Relaxed structures from a DFT study of the intrinsic stacking fault on (111) in a random zinc-blende Zn0.667Be0.333Se alloy

They can include metastable forms and reference structures, such as a clean host or a free molecule. Learned potentials proposed many of the starting structures, and made any amorphous part.

The alloy (Be24Se72Zn48), relaxed in r2SCAN:
144
Lattice="11.6611 -6.7325 0 0 13.465 0 0 -2.2442 19.0723" pbc="T T T"
Zn 5.79 1.091 0.338
Zn 9.727 1.141 0.349
Zn 7.857 4.535 0.299
Be 9.743 -5.566 0.42
Be 7.768 -2.296 0.43
Zn 3.825 -2.215 0.431
Zn 3.879 4.487 0.365
Zn 1.946 7.833 0.374
Zn 5.907 7.883 0.365
Be 0.021 11.29 0.382
Zn 11.644 -2.322 0.477
Be 1.843 1.059 0.479
Se 9.743 -5.425 2.712
Se 7.756 -2.34 2.696
Se 7.781 4.547 2.734
Se 0.105 11.276 2.661
Se 1.784 1.009 2.758
Se 5.779 1.126 2.764
Se 9.755 1.111 2.768
Se 3.809 4.531 2.815
Se 1.983 7.627 2.812
Se 5.965 7.96 2.801
Se 3.715 -2.213 2.858
Se 0.161 4.392 2.914
Be 7.827 -4.447 3.483
Be 0.031 2.23 3.541
Zn 7.772 2.262 3.537
Zn 9.775 5.718 3.498
Zn 0.092 8.989 3.533
Zn 5.786 -1.159 3.595
Zn 9.754 -1.197 3.553
Be 1.891 -1.132 3.573
Zn 3.756 2.203 3.579
Be 1.992 5.523 3.64
Zn 5.809 5.676 3.621
Zn 3.873 8.936 3.622
Se 7.766 -4.423 5.74
Se 0.142 2.282 5.81
Se 2.013 -1.241 5.901
Se 7.74 2.288 5.95
Se 2.096 5.484 5.935
Se 9.719 5.686 5.934
Se 5.652 -1.07 6.038
Se 9.742 -1.081 5.979
Se 3.729 2.117 6.022
Se 0.145 9.046 5.962
Se 5.681 5.718 6.056
Se 3.748 8.865 6.054
Zn 5.77 -3.408 6.749
Zn 9.774 -3.403 6.676
Be 3.764 -0.043 6.732
Be 1.953 3.318 6.694
Zn 5.709 3.371 6.729
Zn 9.76 3.394 6.715
Zn 0.141 6.725 6.733
Be 1.968 10.062 6.736
Zn 0.083 0.021 6.76
Zn 7.715 0.004 6.76
Be 3.819 6.731 6.792
Zn 7.736 6.827 6.776
Se 3.698 0.015 9.007
Se 1.929 3.246 8.981
Se 1.914 9.953 9.006
Se 9.749 -3.493 9.117
Se 5.804 3.394 9.139
Se 9.721 3.398 9.129
Se 3.868 6.861 9.078
Se 11.628 -6.597 9.212
Se 5.813 -3.504 9.193
Se 7.777 -0.041 9.174
Se 0.187 6.762 9.174
Se 7.762 6.928 9.23
Be 1.898 1.149 9.829
Zn 3.81 -2.279 9.883
Zn 5.74 1.091 9.894
Zn 9.791 1.11 9.936
Zn 3.813 4.548 9.876
Zn 7.765 4.581 9.911
Be 5.772 7.844 9.927
Be 1.994 7.862 9.929
Zn 0.057 11.247 9.92
Be 9.71 -5.551 9.953
Zn 7.797 -2.332 9.97
Zn 0.035 4.452 9.959
Se 1.973 1.194 12.105
Se 9.716 -5.457 12.223
Se 5.663 7.75 12.205
Se 3.745 -2.321 12.328
Se 5.864 1.123 12.326
Se 7.828 4.474 12.329
Se 3.867 4.645 12.319
Se 1.937 7.84 12.289
Se 7.861 -2.327 12.405
Se 11.552 -2.153 12.41
Se 9.862 1.053 12.363
Se 0.143 11.151 12.357
Zn 0.028 0.04 13.036
Zn 5.783 -3.436 13.072
Be 9.73 -3.35 13.087
Zn 3.864 -0.001 13.102
Zn 1.929 3.421 13.113
Be 3.814 6.746 13.063
Be 0.02 6.758 13.101
Zn 7.752 6.776 13.077
Be 1.943 10.02 13.074
Zn 7.841 -0.013 13.214
Zn 9.788 3.335 13.188
Zn 5.815 3.416 13.198
Se 9.73 -3.4 15.34
Se 1.928 10.087 15.337
Se 11.512 0.094 15.375
Se 3.873 6.593 15.373
Se 5.821 -3.391 15.502
Se 0.046 0.012 15.482
Se 4.079 0.107 15.533
Se 7.781 6.562 15.519
Se 9.601 3.314 15.624
Se 2.114 3.423 15.551
Se 7.802 0.156 15.665
Se 5.874 3.392 15.664
Zn 0.025 4.522 16.195
Zn 1.919 7.815 16.232
Zn 9.7 -5.635 16.331
Zn 3.846 -2.207 16.284
Zn 7.805 -2.227 16.293
Be 5.897 1.207 16.319
Be 9.72 1.177 16.31
Be 3.964 4.491 16.254
Be 7.788 4.462 16.333
Zn 11.641 4.461 16.346
Zn 5.814 7.78 16.293
Zn 2.025 1.12 16.356
Se 5.873 1.133 18.549
Se 3.933 4.525 18.51
Se 9.892 1.194 18.577
Se -0.001 4.411 18.624
Se 7.945 4.595 18.592
Se 5.889 -5.502 18.728
Se 7.778 -2.412 18.73
Se 3.682 -2.171 18.721
Se 1.815 7.914 18.679
Se 9.604 -5.67 18.779
Se 1.921 0.929 18.779
Se 11.631 4.512 18.813

The alloy (Be24Se72Zn48), relaxed in r2SCAN:
144
Lattice="11.6611 -6.7325 0 0 13.465 0 1.9435 1.1221 19.0689" pbc="T T T"
Zn 5.791 1.095 0.33
Zn 7.86 4.529 0.308
Be 9.741 -5.566 0.421
Be 7.77 -2.296 0.431
Zn 9.73 1.151 0.351
Zn 3.876 4.478 0.371
Be 11.682 4.553 0.385
Zn 1.952 7.834 0.373
Zn 5.913 7.876 0.364
Zn 3.826 11.244 0.426
Zn 11.644 -2.325 0.483
Be 1.84 1.064 0.479
Se 7.757 -2.342 2.695
Se 7.782 4.543 2.741
Se 11.767 4.54 2.661
Se 9.743 8.039 2.712
Se 1.782 1.012 2.76
Se 5.78 1.129 2.758
Se 9.758 1.111 2.771
Se 3.807 4.526 2.82
Se 1.982 7.623 2.812
Se 5.968 7.953 2.8
Se 11.821 -2.339 2.92
Se 3.718 11.248 2.853
Be 11.69 -4.5 3.545
Zn 7.773 2.257 3.543
Zn 11.756 2.257 3.539
Zn 9.778 5.715 3.498
Be 7.83 9.017 3.481
Zn 5.788 -1.155 3.585
Zn 9.751 -1.197 3.559
Zn 3.759 2.199 3.585
Be 1.993 5.521 3.649
Zn 5.807 5.671 3.626
Zn 3.874 8.929 3.615
Be 1.894 12.332 3.564
Se 7.77 9.044 5.735
Se 11.801 -4.444 5.814
Se 2.099 5.483 5.949
Se 9.727 5.687 5.934
Se 2.022 12.225 5.887
Se 5.661 -1.058 6.028
Se 9.739 -1.08 5.987
Se 3.737 2.114 6.027
Se 7.747 2.285 5.956
Se 11.813 2.325 5.968
Se 3.747 8.859 6.046
Se 5.679 5.711 6.062
Zn 9.77 -3.401 6.695
Be 3.768 -0.049 6.727
Zn 11.8 0.001 6.724
Be 1.958 3.308 6.7
Zn 5.719 3.364 6.744
Zn 9.763 3.397 6.723
Zn 11.758 6.756 6.745
Be 1.982 10.074 6.733
Zn 5.764 10.065 6.707
Zn 7.718 0.008 6.787
Be 3.826 6.733 6.812
Zn 7.735 6.825 6.761
Se 3.698 -0.01 9.003
Se 1.94 3.22 8.985
Se 1.939 9.981 9.006
Se 9.737 -3.496 9.142
Se 9.722 3.402 9.139
Se 3.883 6.875 9.109
Se 5.797 9.98 9.14
Se 7.773 -0.034 9.206
Se 11.842 0.048 9.16
Se 5.823 3.38 9.155
Se 7.764 6.931 9.21
Se 11.65 6.868 9.192
Zn 11.71 -2.273 9.906
Be 1.923 1.111 9.855
Zn 5.71 1.075 9.916
Zn 3.821 4.541 9.855
Zn 11.725 4.524 9.898
Zn 7.774 4.599 9.93
Be 1.983 7.899 9.906
Be 5.812 7.904 9.919
Be 9.725 7.877 9.92
Zn 7.759 -2.342 9.968
Zn 9.793 1.121 9.968
Zn 3.833 11.186 9.961
Se 2.073 1.059 12.158
Se 9.765 7.84 12.167
Se 1.839 7.97 12.235
Se 5.817 8.001 12.201
Se 11.654 -2.103 12.342
Se 11.814 4.428 12.33
Se 3.876 4.552 12.291
Se 7.607 -2.352 12.399
Se 5.672 1.025 12.357
Se 9.805 1.051 12.404
Se 7.818 4.499 12.353
Se 3.857 11.191 12.434
Zn 9.704 -3.38 13.108
Be 3.842 -0.057 13.069
Zn 7.73 -0.038 13.124
Be 11.696 0.043 13.063
Zn 1.937 3.336 13.08
Zn 5.819 3.352 13.122
Zn 11.73 6.731 13.1
Zn 3.855 6.847 13.08
Be 1.942 10.103 13.093
Be 5.753 10.068 13.106
Zn 9.803 3.366 13.21
Zn 7.766 6.807 13.158
Se 3.84 0.005 15.332
Se 11.687 -0.018 15.325
Se 5.803 9.939 15.399
Se 1.772 10.176 15.366
Se 9.729 -3.558 15.538
Se 7.762 -0.014 15.545
Se 1.983 3.349 15.513
Se 6.031 3.472 15.55
Se 4.053 6.808 15.527
Se 11.538 6.683 15.56
Se 7.816 6.769 15.633
Se 9.745 3.526 15.66
Zn 1.972 7.888 16.21
Zn 3.836 11.183 16.213
Zn 7.756 -2.329 16.287
Zn 11.645 -2.26 16.319
Zn 9.764 1.148 16.299
Zn 5.769 1.162 16.294
Zn 3.967 4.497 16.331
Be 11.656 4.549 16.287
Be 7.844 4.582 16.31
Be 5.903 7.85 16.262
Be 9.735 7.815 16.33
Zn 1.894 1.077 16.369
Se 7.819 4.506 18.542
Se 5.88 7.88 18.515
Se 11.836 4.567 18.561
Se 1.945 7.777 18.632
Se 9.894 7.95 18.588
Se 7.836 -2.142 18.725
Se 9.728 0.958 18.733
Se 5.621 1.195 18.728
Se 3.757 11.281 18.667
Se 13.569 -5.593 18.824
Se 11.547 -2.302 18.772
Se 3.862 4.299 18.764

The alloy (Be24Se72Zn48), relaxed in r2SCAN:
144
Lattice="11.6611 -6.7325 0 0 13.465 0 -1.9435 1.1221 19.0709" pbc="T T T"
Zn 5.786 1.102 0.336
Zn 9.727 1.149 0.346
Zn 7.851 4.534 0.3
Be 9.74 -5.567 0.419
Be 7.766 -2.293 0.433
Zn 3.876 4.483 0.373
Zn 1.954 7.84 0.37
Zn 5.914 7.886 0.366
Zn 3.827 11.247 0.429
Be 0.022 11.289 0.38
Be 1.84 1.064 0.478
Zn -0.015 4.407 0.478
Se 9.744 -5.427 2.71
Se 7.756 -2.341 2.699
Se 7.78 4.546 2.731
Se 0.111 11.272 2.657
Se 1.784 1.012 2.758
Se 5.78 1.129 2.763
Se 9.757 1.107 2.767
Se 3.806 4.527 2.822
Se 1.987 7.626 2.81
Se 5.967 7.958 2.802
Se 0.162 4.39 2.916
Se 3.72 11.249 2.855
Be 7.829 -4.449 3.483
Be 0.029 2.23 3.545
Zn 7.775 2.262 3.534
Zn 9.779 5.712 3.485
Zn 0.094 8.985 3.529
Zn 5.786 -1.156 3.594
Zn 9.756 -1.201 3.558
Zn 3.759 2.2 3.584
Be 1.99 5.523 3.649
Zn 5.808 5.673 3.622
Zn 3.875 8.933 3.625
Be 1.897 12.334 3.565
Se 7.767 -4.426 5.739
Se 0.139 2.283 5.815
Se 7.749 2.294 5.944
Se 2.088 5.485 5.95
Se 9.725 5.679 5.918
Se 2.025 12.23 5.89
Se 5.655 -1.062 6.038
Se 9.743 -1.092 5.986
Se 3.739 2.115 6.026
Se 0.148 9.048 5.957
Se 5.68 5.71 6.057
Se 3.745 8.866 6.057
Zn 9.767 -3.414 6.702
Zn 0.089 0.012 6.736
Be 3.77 -0.039 6.746
Be 1.96 3.307 6.696
Zn 5.721 3.365 6.743
Zn 9.77 3.394 6.717
Be 1.964 10.08 6.725
Zn 5.769 10.063 6.733
Zn 7.722 0.013 6.75
Zn 0.128 6.734 6.751
Be 3.822 6.728 6.798
Zn 7.742 6.815 6.758
Se 3.704 0.014 9.034
Se 1.945 3.215 8.976
Se 1.899 9.988 8.991
Se 9.734 3.398 9.131
Se 3.882 6.86 9.081
Se 9.737 -3.519 9.15
Se 7.785 -0.025 9.16
Se -0.025 0.102 9.183
Se 5.828 3.377 9.156
Se 0.161 6.79 9.195
Se 7.785 6.903 9.207
Se 5.818 9.968 9.172
Be 9.74 -5.613 9.945
Be 1.872 1.111 9.853
Zn 5.754 1.078 9.937
Zn 0.054 4.446 9.882
Zn 3.826 4.536 9.859
Zn 7.786 4.571 9.937
Be 2.002 7.909 9.869
Be 5.823 7.854 9.889
Zn 3.812 11.176 9.889
Zn 7.785 -2.309 9.961
Zn 9.759 1.137 10.011
Zn 0.041 11.244 9.994
Se 5.863 7.83 12.146
Se 1.816 1.05 12.153
Se 9.838 7.78 12.216
Se 1.952 8.026 12.169
Se 0.021 4.537 12.311
Se 3.915 4.505 12.297
Se 3.713 11.134 12.339
Se 7.766 -2.106 12.388
Se 5.898 1.042 12.383
Se 7.911 4.424 12.363
Se 9.607 1.222 12.457
Se -0.012 11.193 12.457
Be -0.001 13.425 13.021
Zn 9.725 -3.391 13.099
Zn 3.812 -0.02 13.081
Be 7.771 0.03 13.129
Zn 1.961 3.317 13.1
Zn 7.815 6.725 13.121
Zn 0.029 6.836 13.104
Zn 3.871 6.804 13.144
Be 1.884 10.082 13.1
Zn 5.793 10.081 13.085
Zn 5.883 3.36 13.19
Be 9.712 3.392 13.153
Se -0.018 0.026 15.297
Se 7.773 -0.016 15.374
Se 9.551 3.468 15.408
Se 1.925 9.939 15.393
Se 9.758 -3.37 15.529
Se 3.86 -0.013 15.508
Se 2.151 3.461 15.53
Se 0.181 6.809 15.55
Se 5.832 9.905 15.523
Se 5.852 3.528 15.648
Se 7.649 6.692 15.576
Se 3.93 6.764 15.622
Zn 9.746 1.159 16.212
Zn -0.027 11.209 16.207
Zn 7.742 -2.269 16.33
Zn 1.89 1.165 16.301
Zn 5.842 1.156 16.305
Zn 0.096 4.492 16.334
Be 3.956 4.578 16.302
Be 7.761 4.557 16.3
Be 5.841 7.82 16.329
Be 2.027 7.852 16.269
Zn 3.87 11.145 16.28
Zn 9.686 7.813 16.354
Se 3.926 4.508 18.537
Se 1.998 7.886 18.519
Se 9.721 1.047 18.636
Se 7.942 4.569 18.569
Se 6.001 7.956 18.586
Se 3.949 -2.134 18.719
Se 5.83 0.961 18.737
Se 1.734 1.196 18.73
Se -0.126 11.289 18.662
Se 9.685 -5.593 18.816
Se 7.656 -2.302 18.78
Se -0.021 4.298 18.766

The alloy (Be24Se72Zn48), relaxed in r2SCAN:
144
Lattice="11.6611 -6.7325 0 0 13.465 0 1.9435 1.1221 19.0706" pbc="T T T"
Zn 9.734 1.158 0.335
Zn 7.858 4.535 0.3
Be 7.782 -2.286 0.436
Zn 5.808 1.106 0.352
Zn 3.867 4.48 0.371
Be 11.668 4.547 0.388
Zn 1.953 7.835 0.412
Zn 5.9 7.887 0.351
Be 9.732 7.894 0.431
Zn 3.83 11.243 0.419
Zn 11.646 -2.323 0.468
Be 1.837 1.061 0.479
Se 7.762 -2.332 2.698
Se 7.782 4.547 2.733
Se 11.76 4.54 2.666
Se 9.738 8.039 2.718
Se 1.778 1.011 2.756
Se 5.788 1.132 2.776
Se 9.759 1.115 2.759
Se 3.802 4.524 2.818
Se 1.986 7.625 2.841
Se 5.963 7.962 2.789
Se 11.823 -2.341 2.91
Se 3.721 11.249 2.852
Be 11.688 -4.501 3.541
Zn 7.783 2.266 3.544
Zn 11.75 2.257 3.546
Zn 9.772 5.716 3.505
Be 7.824 9.022 3.478
Zn 5.788 -1.156 3.595
Zn 9.761 -1.191 3.556
Zn 3.755 2.198 3.582
Zn 5.804 5.677 3.609
Zn 3.881 8.938 3.632
Be 1.893 12.331 3.561
Be 1.989 5.516 3.656
Se 7.758 9.046 5.732
Se 11.799 -4.451 5.809
Se 9.712 5.68 5.939
Se 2.019 12.226 5.886
Se 5.661 -1.058 6.04
Se 9.75 -1.083 5.983
Se 3.731 2.112 6.025
Se 7.749 2.292 5.954
Se 11.805 2.319 5.976
Se 2.092 5.476 5.957
Se 5.671 5.715 6.044
Se 3.752 8.869 6.063
Zn 9.766 -3.409 6.676
Be 3.766 -0.046 6.732
Be 1.952 3.299 6.71
Zn 5.714 3.37 6.725
Zn 9.762 3.394 6.745
Zn 11.746 6.747 6.736
Be 1.973 10.076 6.731
Zn 5.77 10.072 6.747
Zn 7.73 0.012 6.769
Zn 11.801 -0.001 6.751
Be 3.819 6.733 6.803
Zn 7.721 6.827 6.757
Se 3.701 0.003 9.01
Se 1.929 3.202 9.001
Se 1.923 9.985 8.999
Se 9.737 -3.52 9.115
Se 5.812 3.392 9.133
Se 3.876 6.871 9.094
Se 7.806 -0.023 9.184
Se 11.854 0.043 9.193
Se 9.717 3.393 9.163
Se 11.624 6.843 9.182
Se 7.736 6.926 9.205
Se 5.822 9.996 9.19
Zn 3.809 4.539 9.848
Zn 11.692 -2.292 9.902
Be 1.884 1.08 9.855
Zn 5.745 1.083 9.873
Zn 11.713 4.516 9.93
Zn 7.76 4.596 9.918
Be 2.004 7.91 9.903
Be 5.782 7.892 9.919
Be 9.698 7.856 9.905
Zn 3.821 11.192 9.923
Zn 7.812 -2.317 9.972
Zn 9.808 1.116 10.009
Se 1.915 0.926 12.145
Se 9.687 7.815 12.142
Se 1.97 8.026 12.23
Se 5.687 7.961 12.185
Se 11.564 -2.203 12.335
Se 5.849 1.109 12.297
Se 3.834 4.502 12.278
Se 7.784 4.516 12.335
Se 7.917 -2.165 12.396
Se 9.914 1.089 12.45
Se 11.771 4.409 12.372
Se 3.775 11.162 12.382
Zn 11.654 -4.547 13.042
Zn 3.809 2.189 13.03
Be 3.866 8.996 13.04
Zn 5.814 -1.16 13.124
Be 9.776 -1.091 13.11
Zn 7.847 2.231 13.145
Be 11.759 2.283 13.11
Zn 1.895 5.718 13.063
Zn 5.8 5.684 13.125
Zn 7.759 8.961 13.102
Be 1.918 12.27 13.069
Zn 9.784 5.601 13.173
Se 9.722 -1.087 15.349
Se 4.082 8.879 15.33
Se 11.708 2.42 15.398
Se 1.828 12.291 15.354
Se 11.507 -4.587 15.491
Se 5.827 -1.118 15.549
Se 3.796 2.228 15.456
Se 1.933 5.601 15.496
Se 7.773 2.437 15.582
Se 9.753 5.627 15.637
Se 5.973 5.677 15.58
Se 7.823 8.805 15.566
Be 11.686 4.542 16.231
Be 5.91 7.824 16.245
Zn 2.006 7.913 16.212
Zn 3.82 11.155 16.243
Zn 7.82 -2.301 16.281
Zn 11.61 -2.284 16.321
Zn 5.798 1.189 16.331
Zn 9.762 1.176 16.269
Zn 3.941 4.492 16.316
Be 7.835 4.574 16.3
Be 9.733 7.807 16.317
Zn 1.858 1.071 16.364
Se 7.817 4.51 18.546
Se 11.828 4.569 18.532
Se 5.863 7.882 18.511
Se 1.961 7.789 18.639
Se 9.884 7.96 18.586
Se 7.859 -2.122 18.722
Se 9.731 0.966 18.712
Se 3.744 11.273 18.697
Se 13.556 -5.598 18.823
Se 11.544 -2.313 18.776
Se 5.637 1.207 18.763
Se 3.86 4.29 18.755

The alloy (Be24Se72Zn48), relaxed in r2SCAN:
144
Lattice="11.6611 -6.7325 0 0 13.465 0 -1.9435 1.1221 19.0711" pbc="T T T"
Zn 9.744 1.148 0.347
Zn 7.832 4.56 0.313
Be 9.725 -5.564 0.427
Be 7.767 -2.294 0.42
Zn 5.783 1.106 0.368
Zn 3.868 4.48 0.351
Zn 1.973 7.829 0.394
Zn 5.901 7.896 0.35
Zn 3.835 11.242 0.437
Be 0.015 11.289 0.396
Be 1.84 1.063 0.465
Zn -0.004 4.4 0.481
Se 9.734 -5.43 2.718
Se 7.754 -2.342 2.689
Se 1.782 1.013 2.748
Se 7.775 4.555 2.742
Se 0.106 11.276 2.672
Se 5.78 1.136 2.788
Se 9.763 1.11 2.77
Se 3.797 4.526 2.804
Se 1.988 7.624 2.829
Se 5.96 7.965 2.786
Se 0.161 4.386 2.917
Se 3.724 11.254 2.862
Be 7.821 -4.446 3.479
Be 0.027 2.225 3.54
Zn 7.784 2.268 3.539
Zn 9.774 5.715 3.51
Zn 0.094 8.989 3.545
Zn 5.793 -1.155 3.6
Zn 9.753 -1.2 3.552
Zn 3.749 2.205 3.585
Zn 5.794 5.68 3.606
Zn 3.878 8.938 3.63
Be 1.896 12.337 3.566
Be 1.989 5.517 3.651
Se 7.76 -4.42 5.733
Se 0.14 2.274 5.81
Se 9.716 5.68 5.946
Se 2.021 12.227 5.891
Se 5.665 -1.059 6.045
Se 9.745 -1.085 5.981
Se 3.727 2.111 6.026
Se 7.754 2.297 5.952
Se 2.091 5.475 5.952
Se 5.669 5.715 6.039
Se 0.146 9.052 5.975
Se 3.752 8.868 6.06
Zn 9.771 -3.411 6.674
Be 3.769 -0.048 6.734
Be 1.95 3.298 6.71
Zn 5.712 3.369 6.714
Zn 0.137 6.73 6.743
Be 1.973 10.076 6.731
Zn 5.771 10.068 6.747
Zn 0.088 0.011 6.752
Zn 7.73 0.018 6.77
Zn 9.766 3.394 6.755
Be 3.818 6.73 6.795
Zn 7.719 6.825 6.755
Se 3.703 -0.003 9.014
Se 1.925 3.202 9.003
Se 1.921 9.982 8.998
Se 9.748 -3.517 9.114
Se 5.799 3.39 9.12
Se 3.874 6.864 9.081
Se 7.798 -0.012 9.185
Se -0.031 0.105 9.202
Se 9.717 3.396 9.176
Se 0.186 6.779 9.185
Se 7.731 6.927 9.204
Se 5.824 9.989 9.19
Zn 3.803 4.537 9.849
Zn 7.818 -2.311 9.948
Be 1.897 1.083 9.863
Zn 5.736 1.091 9.885
Zn 0.038 4.452 9.913
Zn 7.742 4.593 9.901
Be 2.008 7.9 9.884
Be 5.769 7.884 9.92
Be 9.698 7.859 9.901
Zn 3.822 11.181 9.92
Zn 9.803 1.115 10.018
Zn 0.057 11.24 9.958
Se 9.682 7.823 12.133
Se 1.949 0.938 12.155
Se 5.66 7.945 12.192
Se 1.983 8.001 12.199
Se 5.837 1.122 12.311
Se 3.831 4.504 12.278
Se 7.741 4.508 12.314
Se 7.932 -2.159 12.368
Se -0.073 4.554 12.351
Se 0.13 11.12 12.406
Se 3.783 11.141 12.379
Se 9.913 1.08 12.461
Zn 0.005 2.194 12.994
Zn 7.726 8.971 13.048
Zn 5.825 -1.166 13.078
Be 9.778 -1.103 13.129
Zn 3.822 2.221 13.107
Zn 9.761 5.58 13.087
Zn 1.926 5.725 13.122
Be 0.138 8.954 13.1
Be 3.839 8.976 13.063
Be 1.951 12.28 13.068
Zn 7.845 2.236 13.15
Zn 5.782 5.679 13.172
Se 1.95 -1.091 15.336
Se 9.724 -1.145 15.38
Se -0.077 2.216 15.427
Se 3.931 8.825 15.397
Se 0.228 8.882 15.374
Se 5.831 -1.083 15.492
Se 3.865 2.444 15.549
Se 9.604 5.547 15.524
Se 7.622 8.881 15.491
Se 7.798 2.426 15.592
Se 5.848 5.638 15.641
Se 2.09 5.687 15.575
Zn 9.804 1.145 16.212
Be 2.059 7.839 16.218
Zn 0.006 11.179 16.245
Zn 3.877 11.153 16.234
Zn 7.761 -2.285 16.324
Zn 1.915 1.164 16.298
Zn 5.819 1.193 16.337
Zn 0.054 4.489 16.282
Be 3.935 4.579 16.294
Be 7.773 4.556 16.328
Be 5.82 7.829 16.276
Zn 9.64 7.828 16.383
Se 3.928 4.501 18.542
Se 2.001 7.883 18.488
Se 9.748 1.039 18.643
Se 7.925 4.583 18.604
Se 5.984 7.973 18.559
Se 3.946 -2.127 18.687
Se 1.747 1.191 18.734
Se -0.027 4.29 18.727
Se -0.124 11.275 18.698
Se 7.668 -2.308 18.779
Se 5.826 0.972 18.766
Se 9.668 7.881 18.835

The alloy (Be24Se72Zn48), relaxed in r2SCAN:
144
Lattice="11.6611 -6.7325 0 0 13.465 0 0 -2.2442 19.0725" pbc="T T T"
Zn 5.786 1.089 0.335
Zn 9.737 1.157 0.346
Zn 7.863 4.535 0.305
Be 9.741 -5.573 0.426
Be 7.772 -2.285 0.434
Zn 3.832 -2.204 0.439
Zn 3.871 4.454 0.383
Zn 1.958 7.832 0.397
Zn 5.909 7.895 0.361
Be 0.019 11.292 0.38
Zn 11.656 -2.335 0.479
Be 1.842 1.048 0.453
Se 9.745 -5.433 2.716
Se 7.759 -2.337 2.698
Se 1.782 1.004 2.74
Se 7.782 4.546 2.735
Se 0.1 11.277 2.661
Se 5.775 1.123 2.762
Se 9.759 1.113 2.766
Se 3.801 4.517 2.826
Se 1.986 7.625 2.834
Se 5.967 7.966 2.797
Se 3.72 -2.212 2.862
Se 0.166 4.385 2.916
Be 7.83 -4.445 3.483
Be 0.031 2.223 3.539
Zn 7.772 2.259 3.53
Zn 9.773 5.713 3.509
Zn 0.091 8.992 3.542
Zn 5.79 -1.157 3.599
Zn 9.761 -1.197 3.551
Be 1.891 -1.131 3.562
Zn 3.75 2.19 3.582
Zn 5.804 5.678 3.607
Zn 3.879 8.937 3.632
Be 1.99 5.517 3.657
Se 7.765 -4.42 5.74
Se 0.137 2.277 5.811
Se 2.018 -1.238 5.888
Se 7.747 2.294 5.94
Se 9.714 5.685 5.944
Se 5.659 -1.061 6.041
Se 9.748 -1.083 5.979
Se 3.724 2.112 6.024
Se 2.091 5.477 5.956
Se 5.671 5.719 6.042
Se 0.145 9.054 5.972
Se 3.754 8.87 6.064
Zn 9.771 -3.405 6.686
Zn 0.088 0.013 6.749
Be 3.765 -0.045 6.731
Be 1.945 3.3 6.71
Zn 5.71 3.37 6.708
Zn 9.76 3.396 6.736
Zn 0.137 6.732 6.744
Be 1.973 10.076 6.731
Zn 5.775 -3.397 6.753
Zn 7.725 0.015 6.755
Be 3.818 6.732 6.802
Zn 7.72 6.826 6.766
Se 3.701 0.006 9.007
Se 1.914 3.206 9.003
Se 1.926 9.982 8.998
Se 9.739 -3.513 9.129
Se 5.802 3.388 9.113
Se 3.87 6.864 9.092
Se 11.634 -6.624 9.198
Se 5.83 -3.478 9.198
Se 7.79 -0.017 9.166
Se 9.716 3.397 9.154
Se 0.184 6.774 9.186
Se 7.734 6.92 9.217
Zn 3.802 4.528 9.838
Be 9.705 -5.608 9.905
Zn 3.831 -2.271 9.909
Be 1.897 1.091 9.864
Zn 5.737 1.092 9.876
Zn 0.026 4.452 9.935
Zn 7.747 4.58 9.908
Be 1.995 7.902 9.895
Be 5.77 7.88 9.93
Zn 0.054 11.239 9.938
Zn 7.813 -2.298 9.975
Zn 9.791 1.115 9.98
Se 9.696 -5.64 12.135
Se 1.951 0.95 12.159
Se 5.656 7.944 12.201
Se 1.951 8.013 12.216
Se 5.847 1.127 12.3
Se 3.827 4.478 12.264
Se 7.752 4.482 12.324
Se 3.79 -2.288 12.363
Se 11.562 -2.169 12.38
Se 7.918 -2.116 12.401
Se 9.884 1.092 12.415
Se 0.116 11.122 12.381
Zn 7.739 -4.474 13.004
Be 1.933 -1.184 13.037
Zn 0.013 2.197 13.027
Be 3.816 9.018 13.021
Zn 3.845 2.202 13.131
Zn 9.76 5.578 13.09
Zn 1.931 5.717 13.094
Zn 5.779 5.65 13.137
Be 0.061 8.967 13.09
Zn 5.811 -1.129 13.151
Be 9.769 -1.042 13.16
Zn 7.842 2.216 13.203
Se 1.882 -1.114 15.293
Se 3.887 8.985 15.304
Se 7.773 -4.47 15.435
Se 9.75 -0.945 15.436
Se 11.577 2.18 15.37
Se 0.003 2.204 15.469
Se 2.149 5.531 15.528
Se 9.579 5.529 15.526
Se 5.827 -0.931 15.584
Se 4.033 2.303 15.587
Se 5.874 5.464 15.597
Se 7.811 2.257 15.664
Zn 3.837 -2.208 16.237
Zn 0.042 4.515 16.226
Zn 7.803 -2.189 16.29
Zn 2.012 1.101 16.302
Be 5.887 1.201 16.315
Be 9.751 1.177 16.255
Be 3.988 4.451 16.297
Be 7.794 4.452 16.326
Zn 11.627 4.455 16.31
Zn 1.935 7.85 16.263
Zn 5.82 7.827 16.275
Zn 9.685 -5.649 16.358
Se 9.896 1.205 18.548
Se 5.879 1.134 18.557
Se 3.939 4.492 18.552
Se 7.945 4.595 18.596
Se 5.892 -5.481 18.717
Se 7.785 -2.398 18.73
Se 3.684 -2.175 18.688
Se 1.919 0.91 18.739
Se 0.013 4.406 18.656
Se 1.82 7.921 18.706
Se 9.603 -5.676 18.801
Se 11.627 4.506 18.787
